Relaxed structures from a DFT study of these cases:
- tricarbonyl(2,3-dimethylbutadiene)ruthenium adsorbed on a full inhibitor layer of ethanol (bound by EtOH → C2H5O* + ½ H2; 4.7 per nm²) on bare Cu(111)
- the reaction Ru(dmbd)(CO)3 → Ru(dmbd)(CO)2* + CO* (Ru(dmbd)(CO)3 = tricarbonyl(2,3-dimethylbutadiene)ruthenium) at a full inhibitor layer of ethanol (bound by EtOH → C2H5O* + ½ H2; 4.7 per nm²) on bare Cu(111)
- tricarbonyl(2,3-dimethylbutadiene)ruthenium adsorbed on a full inhibitor layer of ethanol (bound by EtOH → C2H5O* + ½ H2; 4.7 per nm²), less one molecule per cell, on bare Cu(111)
- the reaction Ru(dmbd)(CO)3 → Ru(CO)3* + dmbd* (Ru(dmbd)(CO)3 = tricarbonyl(2,3-dimethylbutadiene)ruthenium) at a full inhibitor layer of ethanol (bound by EtOH → C2H5O* + ½ H2; 4.7 per nm²), less one molecule per cell, on bare Cu(111)
- the reaction Ru(dmbd)(CO)3 → Ru(dmbd)(CO)2* + CO* (Ru(dmbd)(CO)3 = tricarbonyl(2,3-dimethylbutadiene)ruthenium) at a full inhibitor layer of ethanol (bound by EtOH → C2H5O* + ½ H2; 4.7 per nm²), less one molecule per cell, on bare Cu(111)

They can include metastable forms and reference structures, such as a clean host or a free molecule. Learned potentials proposed many of the starting structures, and made any amorphous part.

A slab (C21Cu108H40O9Ru), relaxed in r2SCAN+rVV10 with the first 54 atoms held:
179
Lattice="13.0813 0 0 -6.5407 11.3288 0 0 0 27.5" pbc="T T F"
Cu 2.907 0 6
Cu 7.267 0 6
Cu 11.628 0 6
Cu 0.727 1.259 6
Cu 5.087 1.259 6
Cu 9.448 1.259 6
Cu -1.454 2.518 6
Cu 2.907 2.518 6
Cu 7.267 2.518 6
Cu 0.727 3.776 6
Cu 5.087 3.776 6
Cu 9.448 3.776 6
Cu -1.454 5.035 6
Cu 2.907 5.035 6
Cu 7.267 5.035 6
Cu -3.634 6.294 6
Cu 0.727 6.294 6
Cu 5.087 6.294 6
Cu -1.454 7.553 6
Cu 2.907 7.553 6
Cu 7.267 7.553 6
Cu -3.634 8.811 6
Cu 0.727 8.811 6
Cu 5.087 8.811 6
Cu -5.814 10.07 6
Cu -1.453 10.07 6
Cu 2.907 10.07 6
Cu 1.454 0 8.055
Cu 5.814 0 8.055
Cu 10.174 0 8.055
Cu -0.727 1.259 8.055
Cu 3.634 1.259 8.055
Cu 7.994 1.259 8.055
Cu 1.454 2.518 8.055
Cu 5.814 2.518 8.055
Cu 10.174 2.518 8.055
Cu -0.727 3.776 8.055
Cu 3.634 3.776 8.055
Cu 7.994 3.776 8.055
Cu -2.907 5.035 8.055
Cu 1.454 5.035 8.055
Cu 5.814 5.035 8.055
Cu -0.727 6.294 8.055
Cu 3.634 6.294 8.055
Cu 7.994 6.294 8.055
Cu -2.907 7.553 8.055
Cu 1.454 7.553 8.055
Cu 5.814 7.553 8.055
Cu -5.087 8.811 8.055
Cu -0.727 8.811 8.055
Cu 3.634 8.811 8.055
Cu -2.907 10.07 8.055
Cu 1.454 10.07 8.055
Cu 5.814 10.07 8.055
Cu 2.189 1.249 10.069
Cu 6.537 1.23 10.103
Cu 10.878 1.246 10.09
Cu -0.011 2.51 10.059
Cu 4.373 2.499 10.127
Cu 8.739 2.497 10.148
Cu 2.193 3.765 10.094
Cu 6.528 3.753 10.079
Cu 10.883 3.768 10.108
Cu -0.031 5.042 10.102
Cu 4.351 5.022 10.122
Cu 8.706 5.003 10.101
Cu -2.184 6.287 10.093
Cu 2.174 6.283 10.073
Cu 6.53 6.287 10.096
Cu 4.351 7.536 10.135
Cu 8.705 7.521 10.094
Cu 0.003 7.552 10.102
Cu -2.176 8.806 10.074
Cu 2.172 8.803 10.145
Cu 6.528 8.799 10.078
Cu -4.377 10.08 10.105
Cu 0.002 10.072 10.124
Cu 4.333 10.05 10.109
Cu -2.183 11.311 10.134
Cu 6.528 11.3 10.092
Cu 2.164 11.317 10.192
Cu -3.64 8.807 12.049
Cu 11.621 0.002 12.088
Cu 0.697 1.254 12.051
Cu -1.419 2.515 12.093
Cu 7.29 2.513 12.104
Cu 2.85 2.551 12.105
Cu 0.701 3.74 12.064
Cu 2.901 4.986 12.141
Cu 7.28 5.013 12.085
Cu 0.682 6.274 12.101
Cu 5.08 6.322 12.148
Cu 9.418 6.325 12.106
Cu -1.5 7.502 12.097
Cu 2.915 7.529 12.147
Cu 7.303 7.536 12.13
Cu 5.074 8.811 12.131
Cu 5.132 1.248 12.2
Cu 5.084 3.715 12.162
Cu 9.408 3.744 12.196
Cu -1.411 5.007 12.161
Cu 0.784 8.831 12.158
Cu -5.834 10.103 12.157
Cu -1.488 10.081 12.158
Cu -3.698 11.264 12.165
Cu 7.335 0.032 12.304
Cu 9.497 1.279 12.276
Cu 2.926 10.036 12.277
O 3.358 1.286 13.522
O -2.893 5.117 13.53
O 5.83 5.061 13.522
O 2.071 6.187 13.523
O -0.736 8.694 13.484
O 6.598 8.768 13.547
C 6.258 0.461 13.755
C 10.512 1.321 14.046
C 3.227 9.508 14.248
O 11.373 2.035 14.45
Ru 2.675 11.326 14.616
H 3.346 3.66 14.7
H -0.166 5.29 14.733
O 3.63 8.491 14.684
O 5.802 0.599 14.822
H 1.078 4.049 14.847
C 6.413 5.146 14.82
C -2.927 5.709 14.826
H 7.313 5.772 14.754
H -4.791 10.448 14.769
C 2.997 1.548 14.871
H 1.901 1.609 14.938
C 1.833 6.075 14.919
H 9.306 6.407 14.875
C -0.805 8.727 14.899
C 6.861 8.861 14.94
H -2.019 6.306 14.959
H -2.939 8.474 14.954
H -2.403 10.156 15.009
H 6.632 11.003 15.022
H 6.74 4.14 15.117
C 0.779 5.033 15.222
H 7.611 8.104 15.213
H 4.716 2.75 15.346
H 1.523 7.056 15.294
H -0.551 7.735 15.294
H -0.037 9.427 15.253
C -5.719 10.239 15.305
C 3.628 2.831 15.356
H 2.776 5.827 15.415
C -2.182 9.149 15.362
H 3.322 0.71 15.498
H 5.033 6.656 15.462
H 5.943 8.621 15.486
H 7.677 2.192 15.761
H 9.105 4.117 15.786
C 5.467 5.731 15.843
H -2.214 3.98 15.887
C 10.03 4.677 15.916
C 8.515 1.551 16.018
H 4.66 5.04 16.079
H 9.415 2.083 16.3
H 0.605 4.955 16.299
H 4.761 10.37 16.255
C 3.99 11.13 16.311
H 3.298 3.063 16.373
H -5.526 10.32 16.38
H -2.258 9.136 16.453
H 10.901 0.785 16.578
C 8.194 0.321 16.665
H 6.008 5.955 16.767
C 2.703 10.702 16.766
H 10.005 5.164 16.895
H -0.135 10.443 17
H 6.163 0.857 17.129
H 3.276 8.661 17.104
H 1.525 8.906 17.056
C 6.867 0.051 17.308
C 2.473 9.347 17.366
H 0.501 11.31 18.387
H 2.451 9.44 18.458

A slab (C21Cu108H40O9Ru), relaxed in r2SCAN+rVV10 with the first 54 atoms held:
179
Lattice="13.0813 0 0 -6.5407 11.3288 0 0 0 27.5" pbc="T T F"
Cu 2.907 0 6
Cu 7.267 0 6
Cu 11.628 0 6
Cu 0.727 1.259 6
Cu 5.087 1.259 6
Cu 9.448 1.259 6
Cu -1.454 2.518 6
Cu 2.907 2.518 6
Cu 7.267 2.518 6
Cu 0.727 3.776 6
Cu 5.087 3.776 6
Cu 9.448 3.776 6
Cu -1.454 5.035 6
Cu 2.907 5.035 6
Cu 7.267 5.035 6
Cu -3.634 6.294 6
Cu 0.727 6.294 6
Cu 5.087 6.294 6
Cu -1.454 7.553 6
Cu 2.907 7.553 6
Cu 7.267 7.553 6
Cu -3.634 8.811 6
Cu 0.727 8.811 6
Cu 5.087 8.811 6
Cu -5.814 10.07 6
Cu -1.453 10.07 6
Cu 2.907 10.07 6
Cu 1.454 0 8.055
Cu 5.814 0 8.055
Cu 10.174 0 8.055
Cu -0.727 1.259 8.055
Cu 3.634 1.259 8.055
Cu 7.994 1.259 8.055
Cu 1.454 2.518 8.055
Cu 5.814 2.518 8.055
Cu 10.174 2.518 8.055
Cu -0.727 3.776 8.055
Cu 3.634 3.776 8.055
Cu 7.994 3.776 8.055
Cu -2.907 5.035 8.055
Cu 1.454 5.035 8.055
Cu 5.814 5.035 8.055
Cu -0.727 6.294 8.055
Cu 3.634 6.294 8.055
Cu 7.994 6.294 8.055
Cu -2.907 7.553 8.055
Cu 1.454 7.553 8.055
Cu 5.814 7.553 8.055
Cu -5.087 8.811 8.055
Cu -0.727 8.811 8.055
Cu 3.634 8.811 8.055
Cu -2.907 10.07 8.055
Cu 1.454 10.07 8.055
Cu 5.814 10.07 8.055
Cu 6.549 1.234 10.044
Cu 2.184 1.241 10.077
Cu 10.879 1.238 10.102
Cu 0.005 2.516 10.103
Cu 4.347 2.516 10.1
Cu 8.725 2.489 10.144
Cu 6.548 3.744 10.098
Cu 2.177 3.761 10.104
Cu 10.889 3.767 10.09
Cu -0.023 5.025 10.117
Cu 4.347 5.031 10.107
Cu 8.703 5.021 10.112
Cu -2.183 6.286 10.126
Cu 2.169 6.279 10.074
Cu 6.531 6.259 10.093
Cu -0.001 7.55 10.117
Cu 4.387 7.539 10.124
Cu 8.729 7.524 10.084
Cu -2.169 8.794 10.083
Cu 2.167 8.814 10.106
Cu 6.533 8.809 10.072
Cu -4.389 10.074 10.114
Cu -0.005 10.088 10.134
Cu 4.332 10.057 10.116
Cu -2.201 11.287 10.112
Cu 6.509 11.314 10.119
Cu 2.152 11.315 10.18
Cu 5.075 1.218 12.044
Cu 7.288 7.519 12.045
Cu 0.704 1.235 12.083
Cu -1.43 2.52 12.079
Cu 2.926 2.515 12.139
Cu 0.691 3.745 12.149
Cu 5.07 3.708 12.111
Cu 9.401 3.721 12.123
Cu 2.957 5.038 12.119
Cu 0.719 6.336 12.117
Cu -1.5 7.505 12.147
Cu 2.933 7.542 12.06
Cu -3.65 8.791 12.073
Cu 0.792 8.834 12.14
Cu 5.107 8.779 12.134
Cu 11.585 0.007 12.165
Cu 9.473 1.271 12.246
Cu 7.264 2.47 12.161
Cu -1.435 5.02 12.16
Cu 7.279 5 12.156
Cu 5.074 6.318 12.183
Cu 9.398 6.338 12.179
Cu -5.784 10.042 12.158
Cu 2.906 10.037 12.234
Cu -1.481 10.087 12.17
Cu -3.631 11.263 12.198
Cu 7.3 0.037 12.383
O 2.086 1.323 13.524
O 5.771 4.972 13.533
O 10.09 4.992 13.509
O 1.497 5.054 13.483
O -0.678 8.74 13.487
C 6.278 1.242 13.572
O 6.105 9.621 13.662
C 10.622 1.3 13.948
C 3.008 9.391 14.176
O 11.436 2.089 14.338
H 6.966 7.864 14.346
O 3.144 8.283 14.561
Ru 2.811 11.293 14.555
O 5.95 1.498 14.677
C 6.538 8.81 14.737
C 1.592 1.599 14.836
H 1.134 2.593 14.823
H 4.599 3.998 14.913
H 8.742 4.342 14.918
C 5.533 4.574 14.884
C 9.714 4.851 14.878
C 1.495 5.246 14.896
H -0.565 5.823 14.908
C -0.602 8.941 14.891
H 8.914 6.837 15.028
H -4.698 9.873 14.957
H -2.066 10.502 14.964
H 0.793 0.884 15.061
H 1.908 6.238 15.111
H -2.73 8.869 15.102
H 0.234 9.628 15.085
H 6.336 3.897 15.192
H -0.307 4.115 15.262
H 5.664 8.519 15.333
H 10.447 4.206 15.373
H 2.159 4.501 15.353
C 0.088 5.119 15.432
H -0.369 7.983 15.375
C -1.902 9.513 15.4
H 4.671 6.45 15.483
H 3.516 2.191 15.601
C -3.458 6.196 15.56
H -2.488 6.695 15.567
C 7.571 9.508 15.592
H 7.905 2.18 15.68
C 5.44 5.753 15.822
C 2.69 1.53 15.87
C 8.737 1.537 15.941
H 6.393 6.282 15.878
H 3.084 0.517 15.956
H 4.956 10.331 16.117
H -5.939 10.363 16.118
H 9.634 2.069 16.244
C 4.195 11.095 16.203
H -5.092 8.822 16.334
H 11.121 0.756 16.422
H 6.259 0.466 16.536
H 0.05 5.336 16.504
H -1.909 9.604 16.49
C 8.403 0.298 16.575
H 9.285 6.082 16.594
C 2.922 10.686 16.7
H 2.303 1.831 16.848
H 5.18 5.406 16.826
H 1.821 8.824 16.922
C 7.045 0.023 17.139
H 3.569 8.682 17.099
C 2.714 9.325 17.297
H 0.306 10.29 17.269
H 6.998 0.488 18.13
H 2.61 9.426 18.382

A slab (C12Cu108H30O6), relaxed in r2SCAN+rVV10 with the first 54 atoms held:
156
Lattice="13.0813 0 0 -6.5407 11.3288 0 0 0 25" pbc="T T F"
Cu 2.907 0 6
Cu 7.267 0 6
Cu 11.628 0 6
Cu 0.727 1.259 6
Cu 5.087 1.259 6
Cu 9.448 1.259 6
Cu -1.454 2.518 6
Cu 2.907 2.518 6
Cu 7.267 2.518 6
Cu 0.727 3.776 6
Cu 5.087 3.776 6
Cu 9.448 3.776 6
Cu -1.454 5.035 6
Cu 2.907 5.035 6
Cu 7.267 5.035 6
Cu -3.634 6.294 6
Cu 0.727 6.294 6
Cu 5.087 6.294 6
Cu -1.454 7.553 6
Cu 2.907 7.553 6
Cu 7.267 7.553 6
Cu -3.634 8.811 6
Cu 0.727 8.811 6
Cu 5.087 8.811 6
Cu -5.814 10.07 6
Cu -1.453 10.07 6
Cu 2.907 10.07 6
Cu 1.454 0 8.056
Cu 5.814 0 8.056
Cu 10.174 0 8.056
Cu -0.727 1.259 8.056
Cu 3.634 1.259 8.056
Cu 7.994 1.259 8.056
Cu 1.454 2.518 8.056
Cu 5.814 2.518 8.056
Cu 10.174 2.518 8.056
Cu -0.727 3.776 8.056
Cu 3.634 3.776 8.056
Cu 7.994 3.776 8.056
Cu -2.907 5.035 8.056
Cu 1.454 5.035 8.056
Cu 5.814 5.035 8.056
Cu -0.727 6.294 8.056
Cu 3.634 6.294 8.056
Cu 7.994 6.294 8.056
Cu -2.907 7.553 8.056
Cu 1.454 7.553 8.056
Cu 5.814 7.553 8.056
Cu -5.087 8.811 8.056
Cu -0.727 8.811 8.056
Cu 3.634 8.811 8.056
Cu -2.907 10.07 8.056
Cu 1.454 10.07 8.056
Cu 5.814 10.07 8.056
Cu 6.525 1.237 10.09
Cu 10.899 1.239 10.117
Cu 2.169 1.251 10.131
Cu -0.007 2.516 10.139
Cu 4.355 2.497 10.094
Cu 8.731 2.502 10.09
Cu 2.184 3.767 10.114
Cu 6.535 3.779 10.124
Cu 10.894 3.757 10.089
Cu 0.007 5.025 10.088
Cu 4.346 5.004 10.122
Cu 8.717 5.014 10.139
Cu -2.211 6.288 10.099
Cu 2.17 6.271 10.101
Cu 6.549 6.277 10.087
Cu 0.005 7.526 10.102
Cu 4.352 7.537 10.065
Cu 8.718 7.544 10.131
Cu -2.199 8.813 10.09
Cu 2.173 8.797 10.069
Cu 6.542 8.79 10.121
Cu -0.026 10.047 10.097
Cu -4.377 10.061 10.113
Cu 4.351 10.069 10.093
Cu -2.187 11.319 10.114
Cu 2.178 11.325 10.098
Cu 6.527 11.318 10.086
Cu 2.878 0.033 12.127
Cu -1.416 2.526 12.142
Cu 7.275 2.479 12.076
Cu -1.465 5.051 12.065
Cu 5.064 6.302 12.087
Cu -1.441 7.538 12.09
Cu 2.904 7.576 12.104
Cu 0.737 8.804 12.118
Cu 5.032 8.764 12.103
Cu 2.876 10.026 12.126
Cu 7.241 10.02 12.143
Cu 0.731 11.29 12.12
Cu 5.02 11.258 12.148
Cu 5.147 1.225 12.153
Cu 9.388 1.158 12.167
Cu 0.722 1.27 12.159
Cu 2.872 2.514 12.15
Cu 0.696 3.743 12.156
Cu 5.101 3.791 12.172
Cu 9.43 3.775 12.154
Cu 7.229 4.97 12.188
Cu 2.962 5.076 12.17
Cu -3.567 6.285 12.201
Cu 0.696 6.356 12.171
Cu 7.211 7.572 12.151
Cu -3.644 8.764 12.15
Cu -1.376 10.046 12.167
O 10.192 2.419 13.495
O 4.354 2.485 13.544
O 1.442 5.032 13.5
O 7.975 6.308 13.532
O -2.914 10.1 13.492
O 6.502 11.321 13.529
H 5.783 4.345 14.817
H 7.87 8.638 14.8
C 13.009 0.085 14.949
C 10.102 2.337 14.915
C 4.609 2.558 14.942
H -0.714 4.316 14.881
C 1.299 5.075 14.914
H -0.608 6.081 14.917
C 7.924 6.503 14.942
H 6.272 7.894 14.943
H -0.976 8.865 14.92
C -2.728 10.116 14.902
H 0.444 2.173 15.01
H 8.256 3.426 15.008
H -2.503 7.982 15.036
H 1.827 1.08 15.076
H 4.076 4.642 15.144
H 9.672 1.365 15.185
H 5.463 1.908 15.173
H 9.708 4.423 15.172
H -2.173 11.024 15.167
H 11.971 0.228 15.27
H 11.113 2.385 15.338
H 1.759 4.172 15.337
C -0.161 5.16 15.305
H 1.85 5.945 15.292
H 8.944 6.446 15.342
C 7.308 7.838 15.29
C 0.801 1.226 15.424
C 9.257 3.468 15.447
C 4.912 3.977 15.368
H 7.353 5.687 15.397
C -1.977 8.885 15.36
H -3.712 10.174 15.386
H 6.812 10.465 15.376
H 3.737 2.17 15.483
H 5.129 4.027 16.439
H -0.277 5.144 16.392
H 7.329 8.004 16.371
H -1.883 8.865 16.449
H 0.804 1.294 16.516
H 9.166 3.421 16.536

A slab (C21Cu108H40O9Ru), relaxed in r2SCAN+rVV10 with the first 54 atoms held:
179
Lattice="13.0813 0 0 -6.5407 11.3288 0 0 0 27.5" pbc="T T F"
Cu 2.907 0 6
Cu 7.267 0 6
Cu 11.628 0 6
Cu 0.727 1.259 6
Cu 5.087 1.259 6
Cu 9.448 1.259 6
Cu -1.454 2.518 6
Cu 2.907 2.518 6
Cu 7.267 2.518 6
Cu 0.727 3.776 6
Cu 5.087 3.776 6
Cu 9.448 3.776 6
Cu -1.454 5.035 6
Cu 2.907 5.035 6
Cu 7.267 5.035 6
Cu -3.634 6.294 6
Cu 0.727 6.294 6
Cu 5.087 6.294 6
Cu -1.454 7.553 6
Cu 2.907 7.553 6
Cu 7.267 7.553 6
Cu -3.634 8.811 6
Cu 0.727 8.811 6
Cu 5.087 8.811 6
Cu -5.814 10.07 6
Cu -1.453 10.07 6
Cu 2.907 10.07 6
Cu 1.454 0 8.055
Cu 5.814 0 8.055
Cu 10.174 0 8.055
Cu -0.727 1.259 8.055
Cu 3.634 1.259 8.055
Cu 7.994 1.259 8.055
Cu 1.454 2.518 8.055
Cu 5.814 2.518 8.055
Cu 10.174 2.518 8.055
Cu -0.727 3.776 8.055
Cu 3.634 3.776 8.055
Cu 7.994 3.776 8.055
Cu -2.907 5.035 8.055
Cu 1.454 5.035 8.055
Cu 5.814 5.035 8.055
Cu -0.727 6.294 8.055
Cu 3.634 6.294 8.055
Cu 7.994 6.294 8.055
Cu -2.907 7.553 8.055
Cu 1.454 7.553 8.055
Cu 5.814 7.553 8.055
Cu -5.087 8.811 8.055
Cu -0.727 8.811 8.055
Cu 3.634 8.811 8.055
Cu -2.907 10.07 8.055
Cu 1.454 10.07 8.055
Cu 5.814 10.07 8.055
Cu 6.533 1.223 10.119
Cu 10.894 1.23 10.12
Cu 2.173 1.254 10.119
Cu -0.008 2.514 10.129
Cu 4.361 2.498 10.091
Cu 8.731 2.495 10.102
Cu 2.184 3.773 10.107
Cu 6.525 3.782 10.118
Cu 10.89 3.752 10.09
Cu 0.004 5.027 10.085
Cu 4.342 5.012 10.127
Cu 8.714 5.009 10.144
Cu -2.22 6.282 10.101
Cu 2.172 6.287 10.119
Cu 6.546 6.285 10.085
Cu -0.013 7.51 10.066
Cu 4.337 7.544 10.086
Cu 8.723 7.544 10.141
Cu -2.191 8.818 10.097
Cu 2.173 8.799 10.065
Cu 6.55 8.788 10.125
Cu -4.368 10.059 10.113
Cu -0.017 10.062 10.098
Cu 4.375 10.077 10.068
Cu -2.175 11.317 10.122
Cu 2.163 11.327 10.102
Cu 6.534 11.317 10.083
Cu 0.673 8.734 12.032
Cu 2.964 10.042 12.05
Cu 2.893 0.043 12.119
Cu 0.733 1.273 12.143
Cu -1.423 2.514 12.134
Cu 2.87 2.526 12.129
Cu 7.27 2.502 12.068
Cu 0.686 3.736 12.138
Cu -1.476 5.038 12.064
Cu 5.055 6.314 12.088
Cu -1.469 7.515 12.087
Cu 5.06 8.767 12.102
Cu 7.261 10.019 12.143
Cu 9.402 1.149 12.184
Cu 5.142 1.241 12.161
Cu 5.086 3.804 12.18
Cu 9.424 3.771 12.178
Cu 7.215 4.976 12.17
Cu 2.96 5.096 12.18
Cu -3.582 6.273 12.223
Cu 0.679 6.334 12.172
Cu 2.882 7.614 12.213
Cu 7.222 7.577 12.167
Cu -3.635 8.771 12.17
Cu -1.362 10.037 12.197
Cu 0.738 11.294 12.243
Cu 5.06 11.27 12.161
O 10.21 2.416 13.5
O 4.303 2.48 13.531
O 1.43 5.012 13.471
O 7.919 6.268 13.524
O -2.903 10.14 13.492
O -6.517 11.326 13.524
Ru 1.602 9.687 14.124
C 7.467 0.053 14.57
H -0.715 4.144 14.73
H 1.936 1.288 14.816
H -0.774 5.913 14.793
C 0.187 0.053 14.943
C 10.277 2.262 14.921
H 6.327 3.413 14.941
C 1.21 5.079 14.883
C 7.692 6.285 14.937
H 5.628 6.918 14.856
H 6.783 8.245 14.942
C -2.69 10.166 14.907
H 0.439 2.191 15.044
C 4.352 2.611 14.955
H 5.047 4.643 14.955
H -2.517 8.031 15.044
C 3.205 9.565 15.089
H -1.634 10.39 15.096
O 7.113 0.999 15.158
H 9.877 1.276 15.182
H 11.329 2.286 15.225
C -0.267 5.029 15.192
C 0.973 1.282 15.334
H 3.352 2.873 15.317
H 8.449 3.296 15.308
H 9.888 4.338 15.306
H 7.45 5.272 15.263
H 1.661 6.003 15.258
C 6.576 7.233 15.304
C 0.623 8.654 15.344
H -5.831 10.474 15.27
H -3.289 10.977 15.336
H 12.282 0.047 15.412
H 4.629 1.644 15.385
C 5.349 3.669 15.352
H 1.727 4.235 15.353
H 8.627 6.57 15.43
H -4.144 8.667 15.361
C -3.079 8.843 15.516
C 9.498 3.36 15.599
O 4.152 9.529 15.752
O 0.037 8.09 16.167
H -0.438 4.988 16.27
H 1.153 1.312 16.413
H 5.438 3.743 16.44
H 6.447 7.273 16.389
H -2.87 8.826 16.588
H 9.558 3.268 16.687
H 3.593 5.628 16.658
H 4.12 7.353 17.067
C 3.454 6.522 17.253
H 2.978 3.947 18.095
H -0.313 6.509 18.159
C 2.478 6.611 18.164
C 1.955 4.207 18.337
C 1.56 5.482 18.438
H 1.262 3.393 18.518
H 1.271 8.312 18.686
H 3.009 8.628 18.665
C 0.161 5.825 18.866
C 2.251 7.889 18.921
H -0.449 4.927 18.956
H 0.163 6.329 19.836
H 2.277 7.721 20.001

A slab (C21Cu108H40O9Ru), relaxed in r2SCAN+rVV10 with the first 54 atoms held:
179
Lattice="13.0813 0 0 -6.5407 11.3288 0 0 0 27.5" pbc="T T F"
Cu 2.907 0 6
Cu 7.267 0 6
Cu 11.628 0 6
Cu 0.727 1.259 6
Cu 5.087 1.259 6
Cu 9.448 1.259 6
Cu -1.454 2.518 6
Cu 2.907 2.518 6
Cu 7.267 2.518 6
Cu 0.727 3.776 6
Cu 5.087 3.776 6
Cu 9.448 3.776 6
Cu -1.454 5.035 6
Cu 2.907 5.035 6
Cu 7.267 5.035 6
Cu -3.634 6.294 6
Cu 0.727 6.294 6
Cu 5.087 6.294 6
Cu -1.454 7.553 6
Cu 2.907 7.553 6
Cu 7.267 7.553 6
Cu -3.634 8.811 6
Cu 0.727 8.811 6
Cu 5.087 8.811 6
Cu -5.814 10.07 6
Cu -1.453 10.07 6
Cu 2.907 10.07 6
Cu 1.454 0 8.055
Cu 5.814 0 8.055
Cu 10.174 0 8.055
Cu -0.727 1.259 8.055
Cu 3.634 1.259 8.055
Cu 7.994 1.259 8.055
Cu 1.454 2.518 8.055
Cu 5.814 2.518 8.055
Cu 10.174 2.518 8.055
Cu -0.727 3.776 8.055
Cu 3.634 3.776 8.055
Cu 7.994 3.776 8.055
Cu -2.907 5.035 8.055
Cu 1.454 5.035 8.055
Cu 5.814 5.035 8.055
Cu -0.727 6.294 8.055
Cu 3.634 6.294 8.055
Cu 7.994 6.294 8.055
Cu -2.907 7.553 8.055
Cu 1.454 7.553 8.055
Cu 5.814 7.553 8.055
Cu -5.087 8.811 8.055
Cu -0.727 8.811 8.055
Cu 3.634 8.811 8.055
Cu -2.907 10.07 8.055
Cu 1.454 10.07 8.055
Cu 5.814 10.07 8.055
Cu 8.709 0.001 10.1
Cu 6.528 1.233 10.105
Cu 10.892 1.233 10.123
Cu 2.172 1.256 10.119
Cu -0.008 2.517 10.132
Cu 4.36 2.5 10.093
Cu 8.732 2.495 10.104
Cu 2.183 3.774 10.106
Cu 6.526 3.784 10.119
Cu 10.889 3.753 10.089
Cu 0.004 5.027 10.084
Cu 4.343 5.014 10.127
Cu 8.715 5.011 10.143
Cu -2.22 6.283 10.098
Cu 2.173 6.289 10.118
Cu 6.547 6.287 10.084
Cu -4.357 7.545 10.14
Cu -0.012 7.512 10.067
Cu 4.336 7.546 10.086
Cu -2.19 8.821 10.098
Cu 2.173 8.801 10.064
Cu 6.552 8.791 10.122
Cu -4.368 10.061 10.112
Cu -0.018 10.059 10.096
Cu 4.375 10.077 10.067
Cu -2.174 11.319 10.122
Cu 6.533 11.32 10.084
Cu 0.675 8.736 12.039
Cu 2.892 0.045 12.117
Cu 0.732 1.277 12.149
Cu -1.423 2.518 12.134
Cu 2.869 2.529 12.128
Cu 7.27 2.502 12.07
Cu 0.689 3.742 12.144
Cu -1.476 5.038 12.064
Cu 5.057 6.316 12.088
Cu -1.471 7.516 12.083
Cu 5.062 8.769 12.095
Cu 2.964 10.045 12.055
Cu 7.26 10.023 12.142
Cu 9.393 1.143 12.21
Cu 5.144 1.242 12.163
Cu 5.088 3.804 12.184
Cu 9.423 3.77 12.176
Cu 7.215 4.978 12.168
Cu 2.965 5.1 12.177
Cu -3.581 6.274 12.223
Cu 0.676 6.335 12.164
Cu 2.88 7.62 12.21
Cu 7.224 7.58 12.165
Cu -3.634 8.774 12.168
Cu -1.353 10.041 12.211
Cu 0.728 11.306 12.184
Cu 5.058 11.274 12.157
O 10.216 2.423 13.505
O 4.297 2.475 13.531
O 1.445 5.031 13.473
O 7.918 6.271 13.522
O -2.906 10.143 13.49
O -6.531 11.325 13.524
Ru 1.571 9.764 14.11
C 7.509 0.076 14.774
H -0.646 4.085 14.765
H -0.78 5.849 14.78
H 5.592 6.865 14.828
C 0.131 0.037 14.946
H 1.903 1.239 14.871
C 10.289 2.288 14.927
C 1.237 5.1 14.886
C 7.67 6.281 14.932
H 6.713 8.218 14.919
C -2.74 10.167 14.911
C 4.341 2.576 14.956
H 6.301 3.418 14.973
H 4.997 4.621 14.996
H 0.425 2.17 15.086
H -2.675 8.03 15.068
C 3.174 9.498 15.061
H -1.681 10.341 15.133
H 9.883 1.308 15.203
H 11.342 2.306 15.225
C -0.236 4.999 15.202
C 0.483 8.659 15.17
H 3.335 2.81 15.322
H 8.475 3.347 15.308
H 9.925 4.372 15.293
H 7.445 5.262 15.253
H 1.655 6.045 15.253
C 6.529 7.203 15.283
H -4.281 8.743 15.316
H -5.918 10.446 15.282
H -3.311 11.009 15.315
H 12.211 0.05 15.386
O 7.154 1.013 15.364
C 0.932 1.246 15.372
H 4.638 1.607 15.368
C 5.314 3.647 15.379
H 1.789 4.28 15.357
H 8.59 6.586 15.439
C -3.216 8.87 15.512
C 9.525 3.401 15.596
O 4.11 9.37 15.728
O -0.175 8.059 15.907
H -0.404 4.982 16.281
H 6.387 7.245 16.365
H 1.093 1.255 16.454
H 5.393 3.704 16.469
H -3.05 8.853 16.592
H 9.587 3.319 16.685
H 3.748 5.901 16.669
H 4.311 7.371 17.466
C 3.782 6.434 17.624
H 2.927 4.056 17.852
C 2.402 6.697 18.149
H 2.651 8.791 18.142
C 1.934 4.289 18.213
H -0.42 6.456 18.222
H 4.363 5.814 18.314
H 1.276 3.451 18.412
C 1.522 5.549 18.415
C 1.993 7.957 18.353
H 1.002 8.194 18.714
C 0.133 5.82 18.919
H -0.417 4.889 19.051
H 0.157 6.343 19.878
